Relaxed structures: amorphous Si83B17 oxynitride with 30% N

A learned potential made each cell by melting and quenching, and DFT then relaxed it at 0 K.

A cell of the glass, with its volume free (B6N18O42Si30), relaxed in r2SCAN+rVV10:
96
Lattice="10.6076 0 0 0 10.6076 0 0 0 10.6076" pbc="T T T"
Si 9.009 2.611 0.123
Si 4.202 3.13 0.289
N 6.31 10.486 0.525
Si 2.556 5.4 0.586
Si 5.294 5.964 0.614
O 2.867 3.825 0.828
Si 8.099 5.409 0.792
B 5.62 0.897 0.876
O 8.596 1.248 0.927
O 1.977 1.427 0.866
O 10.338 3.194 0.883
Si 7.906 10.346 1.015
O 1.087 5.554 1.219
O 3.819 6.178 1.296
N 0.885 9.953 1.254
N 4.833 1.908 1.372
O 10.102 7.666 1.419
O 6.686 5.912 1.477
Si 0.073 4.451 1.854
O 9.217 5.185 1.97
Si 1.668 0.532 2.218
Si 0.483 8.646 2.211
O 8.037 9.613 2.493
N 3.176 10.501 2.759
Si 4.208 1.28 2.874
N 1.848 8.023 3.08
O 0.821 3.946 3.229
O 0.942 1.366 3.393
O 3.266 2.529 3.351
Si 3.277 8.912 3.444
O 5.501 0.76 3.689
N 10.364 9.195 3.692
Si 1.72 2.731 3.855
N 4.546 8.156 4.038
Si 8.711 9.458 3.982
Si 0.964 8.357 4.549
O 8.408 0.312 4.623
O 8.665 2.666 4.662
B 7.927 1.519 5.011
O 8.706 5.436 5.11
B 5.422 8.047 5.092
N 8.377 8.241 5.24
O 2.204 9.325 5.171
Si 5.534 0.288 5.274
O 0.292 7.073 5.277
O 1.909 2.804 5.448
O 3.903 0.349 5.575
O 5.878 6.775 5.643
Si 9.002 3.922 5.663
Si 9.299 6.853 5.686
N 6 9.311 5.733
N 6.659 1.54 5.794
B 2.869 10.204 6.048
O 5.6 4.135 6.202
O 10.492 4.078 6.235
Si 7.386 8.839 6.607
Si 1.335 3.602 6.723
Si 6.565 2.915 6.799
Si 5.662 5.649 6.823
O 8.078 3.5 6.907
O 10.11 0.892 7.03
O 2.325 4.787 7.135
O 10.606 9.182 7.051
B 9.671 10.197 7.11
O 8.342 9.99 7.27
O 2.508 10.245 7.345
N 9.412 6.794 7.439
O 1.689 7.253 7.654
N 4.402 6.321 7.78
Si 0.173 7.78 7.905
O 1.17 2.653 8.022
Si 2.742 6.057 8.049
N 6.932 7.874 7.975
O 4.796 0.68 8.122
N 6.853 5.354 8.221
Si 0.003 1.606 8.39
N 6.112 2.689 8.44
O 4.42 8.814 8.378
Si 8.007 6.594 8.482
Si 3.662 10.181 8.493
Si 5.344 7.554 8.617
B 4.953 1.894 8.709
O 9.393 2.263 9.194
O 0.568 0.432 9.331
Si 6.569 4.069 9.374
O 3.939 2.285 9.536
O 0.051 8.107 9.482
O 2.472 5.795 9.632
O 2.949 10.171 9.926
N 8.534 6.578 10.153
O 5.474 7.196 10.184
N 5.23 4.426 10.425
Si 1.573 0.148 10.517
N 7.87 3.904 10.542
Si 9.461 7.954 10.572
O 8.684 9.363 10.585

A cell of the glass, with its volume free (B6N18O42Si30), relaxed in r2SCAN+rVV10:
96
Lattice="10.7066 0 0 0 10.7066 0 0 0 10.7066" pbc="T T T"
Si 6.221 3.128 0.041
O 7.24 9.385 0.1
Si 10.409 1.46 0.18
Si 8.264 8.105 0.163
B 8.1 5.398 0.298
O 5.191 0.386 0.421
N 7.329 6.639 0.479
Si 3.412 7.809 0.487
N 5.029 8.177 0.507
N 7.59 4.076 0.553
Si 4.032 4.919 0.858
O 9.011 1.798 0.987
N 1.04 1.345 1.097
O 0.58 5.278 1.173
O 2.867 3.953 1.345
O 9.373 8.166 1.355
N 6.303 2.203 1.48
Si 5.962 7.066 1.483
B 5.708 0.872 1.653
Si 7.918 2.756 1.673
O 2.857 7.803 2.035
N 4.718 5.942 2.071
Si 1.57 4.497 2.186
B 9.578 8.807 2.519
Si 0.908 1.669 2.68
N 5.64 10.705 2.69
O 6.47 7.798 2.799
O 0.874 3.319 2.978
O 0.122 9.24 2.986
O 8.262 3.073 3.237
O 2.226 5.575 3.224
Si 3.418 6.656 3.154
N 10.168 1.138 3.537
N 8.594 9.326 3.472
O 2.164 1.097 3.575
Si 7.209 8.536 4.037
Si 9.97 10.243 4.015
Si 5.238 10.587 4.23
Si 9.16 2.251 4.313
B 2.702 0.722 4.73
N 3.57 10.218 4.747
N 3.647 7.247 4.853
O 6.145 9.394 4.924
O 5.491 1.288 5.041
O 10.096 3.242 5.13
O 5.853 5.025 5.15
N 7.609 7.24 5.078
O 10.043 5.764 5.194
Si 3.014 8.794 5.348
N 8.277 1.43 5.581
O 1.467 8.536 5.694
N 10.222 10.211 5.692
O 1.61 4.585 5.777
O 2.511 1.429 5.889
Si 0.001 4.471 5.884
B 5.375 4.019 5.978
Si 6.644 6.174 5.989
Si 8.941 6.651 5.962
Si 6.66 1.646 6.081
O 4.057 4.068 6.343
O 6.291 3.174 6.491
Si 3.906 6.854 6.608
Si 0.158 8.926 6.556
Si 9.358 0.617 6.67
O 9.827 7.715 6.73
O 7.942 5.698 6.884
Si 2.605 4.309 7.022
O 5.457 6.699 6.987
O 3.581 8.496 7.032
O 6.539 0.697 7.372
O 10.443 1.608 7.362
Si 2.79 1.498 7.485
O 10.409 4.261 7.493
N 2.869 5.95 7.715
O 8.782 10.394 7.877
O 4.288 1.778 7.965
N 1.985 2.974 7.953
O 0.408 9.281 8.118
O 2.525 10.691 8.08
Si 0.25 2.89 8.209
Si 3.459 9.437 8.53
Si 5.532 0.968 8.597
Si 9.769 9.695 8.976
N 4.999 10 9.002
Si 2.295 6.582 9.212
O 6.295 2.129 9.467
O 9.124 8.299 9.513
O 0.832 6.06 9.621
N 2.759 8.238 9.607
O 10.513 2.681 9.729
O 10.091 0.038 10.118
O 4.981 4.183 10.516
O 9.387 5.621 10.519
O 3.238 6.137 10.622
Si 5.643 9.642 10.594
B 0.017 5.624 10.688

A cell of the glass, with its volume free (B6N18O42Si30), relaxed in r2SCAN+rVV10:
96
Lattice="10.5092 0 0 0 10.5092 0 0 0 10.5092" pbc="T T T"
Si 0.975 8.768 0.194
Si 5.415 4.534 0.258
Si 9.563 2.457 0.38
O 0.664 2.437 0.48
Si 8.548 8.203 0.539
O 7.337 9.347 0.632
Si 1.508 3.783 0.689
O 6.803 3.834 0.688
O 2.34 9.045 1.012
N 10.051 8.849 1.143
Si 7.731 0.313 1.17
Si 3.707 9.859 1.252
N 8.089 6.853 1.383
O 2.753 3.312 1.587
O 0.652 4.781 1.643
O 6.633 1.431 1.653
O 4.781 4.984 1.676
O 3.421 0.82 1.848
O 8.93 2.852 1.822
Si 7.308 2.909 1.917
O 0.542 0.445 2.532
O 4.462 9.08 2.475
Si 3.148 2.165 2.63
B 8.121 6.381 2.567
Si 9.918 9.767 2.579
O 8.482 10.504 2.569
Si 1.242 5.363 3.002
O 0.786 6.936 3.035
Si 4.378 4.645 3.223
O 7.056 3.492 3.385
N 4.421 2.853 3.534
N 2.907 5.487 3.498
O 2.033 1.888 3.816
O 8.111 5.836 3.754
Si 1.002 0.164 4.106
Si 3.979 9.196 4.057
Si 1.071 8.084 4.221
N 10.323 9.229 4.152
N 2.273 9.401 4.192
Si 7.058 4.735 4.415
N 5.477 5.349 4.364
N 0.961 4.349 4.486
N 4.778 0.034 4.809
Si 4.771 1.776 4.877
O 4.319 7.781 4.856
Si 1.149 2.737 5.068
Si 2.194 5.479 5.124
O 0.322 1.304 5.177
N 1.376 6.954 5.502
Si 4.725 6.341 5.554
O 6.157 2.122 5.685
O 3.495 1.909 5.898
N 7.514 4.36 6.018
O 3.464 5.396 6.107
O 9.458 5.933 6.196
O 6.179 9.233 6.182
B 5.166 10.123 6.179
O 1.397 3.187 6.648
B 8.522 5.107 6.745
Si 0.277 6.705 6.755
Si 6.682 3.073 6.908
N 5.59 6.576 6.994
O 8.037 7.996 7.125
O 1.82 0.166 7.225
Si 6.453 8.038 7.215
Si 3.227 1.028 7.257
O 0.023 8.159 7.411
N 4.552 10.504 7.464
O 5.285 3.347 7.745
B 1.627 2.621 7.884
O 1.013 5.791 7.875
Si 9.153 8.709 8.037
N 9.35 10.422 7.99
N 7.897 2.525 8.053
O 8.564 4.919 8.1
Si 0.532 0.305 8.265
O 0.554 1.938 8.449
N 3.008 2.348 8.366
B 4.259 3.093 8.658
B 8.575 3.676 8.672
Si 4.966 6.734 8.651
N 5.689 8.289 8.745
Si 8.167 0.95 8.77
O 3.364 6.627 8.82
O 6.723 0.219 8.85
Si 5.315 9.916 8.956
Si 1.864 6.128 9.204
O 8.869 8.036 9.475
O 0.961 9.9 9.532
O 9.277 3.634 9.823
O 5.654 5.771 9.755
O 1.954 4.678 9.941
O 4.47 3.482 9.955
O 1.147 7.265 10.085
O 4.486 10.107 10.34
N 8.683 1.082 10.423

A cell of the glass, with its volume free (B6N18O42Si30), relaxed in r2SCAN+rVV10:
96
Lattice="10.6985 0 0 0 10.6985 0 0 0 10.6985" pbc="T T T"
O 9.261 6.736 0.026
N 4.255 5.579 0.22
O 0.241 4.416 0.292
Si 5.602 8.719 0.409
O 0.223 0.104 0.528
O 6.545 4.121 0.462
O 8.98 9.212 0.68
Si 3.334 10.289 0.901
Si 4.804 4.468 1.163
N 2.183 9.06 1.178
O 4.866 9.956 1.168
Si 2.517 2.351 1.4
O 3.929 3.129 1.374
O 6.323 7.804 1.536
Si 9.894 10.183 1.638
O 2.97 0.866 1.816
Si 7.142 3.96 2.079
O 8.536 4.785 2.313
O 9.321 0.753 2.436
B 1.539 8.867 2.404
O 7.443 2.431 2.47
O 1.441 2.774 2.526
N 5.639 4.47 2.672
N 0.121 9.199 2.706
B 6.693 8.12 2.811
O 7.062 9.401 3.149
Si 8.529 1.722 3.469
O 2.094 8.452 3.625
Si 9.46 4.719 3.695
O 0.419 4.819 3.657
O 6.697 7.134 3.765
Si 1.535 3.616 3.912
Si 4.776 3.836 4.002
O 3.124 4.023 3.974
O 5.192 2.285 4.25
N 9.286 3.06 4.289
Si 0.619 8.788 4.294
O 7.994 0.706 4.619
N 8.931 5.97 4.747
Si 7.198 9.968 4.692
Si 7.621 7.079 5.108
O 5.674 10.442 5.103
O 5.209 4.76 5.257
Si 4.975 1.166 5.424
N 1.141 2.79 5.44
O 3.35 1.094 5.623
N 7.986 8.721 5.588
Si 10.083 3.034 5.833
O 3.069 6.229 5.808
N 0.135 8.665 5.762
B 9.57 5.908 6.05
Si 2.473 2.227 6.432
Si 4.095 5.036 6.395
O 6.905 6.374 6.392
N 10.168 4.666 6.496
Si 9.413 8.7 6.723
O 5.633 1.726 6.807
B 2.291 6.482 6.886
O 9.509 6.957 6.893
N 3.657 3.448 6.959
N 9.148 2.291 7.067
O 9.697 10.348 7.093
O 1.959 5.276 7.529
O 1.902 7.6 7.545
O 4.719 5.873 7.646
Si 6.104 6.707 7.749
Si 8.737 0.727 7.753
O 1.956 1.503 7.814
Si 0.488 4.775 7.819
O 7.251 0.04 7.854
Si 4.926 2.683 7.9
O 5.961 8.311 7.861
O 6.119 3.557 8.587
N 8.623 8.564 8.573
Si 7.088 9.27 8.564
Si 9.405 2.864 8.695
N 0.334 3.423 8.791
O 0.122 6.023 8.933
Si 1.3 7.328 9.041
O 4.198 1.899 9.123
O 6.773 6.071 9.115
Si 2.633 1.447 9.296
O 9.017 1.389 9.289
N 8.651 4.23 9.503
Si 6.961 4.531 9.551
N 0.387 8.564 9.71
O 2.421 6.791 9.997
N 2.648 10.589 9.989
Si 9.378 8.304 10.062
O 6.596 9.447 10.089
B 0.87 3.452 10.169
Si 9.818 5.335 10.183
O 4.467 7.92 10.291
B 3.746 6.74 10.432
N 1.87 2.509 10.5
Si 1.263 9.746 10.561
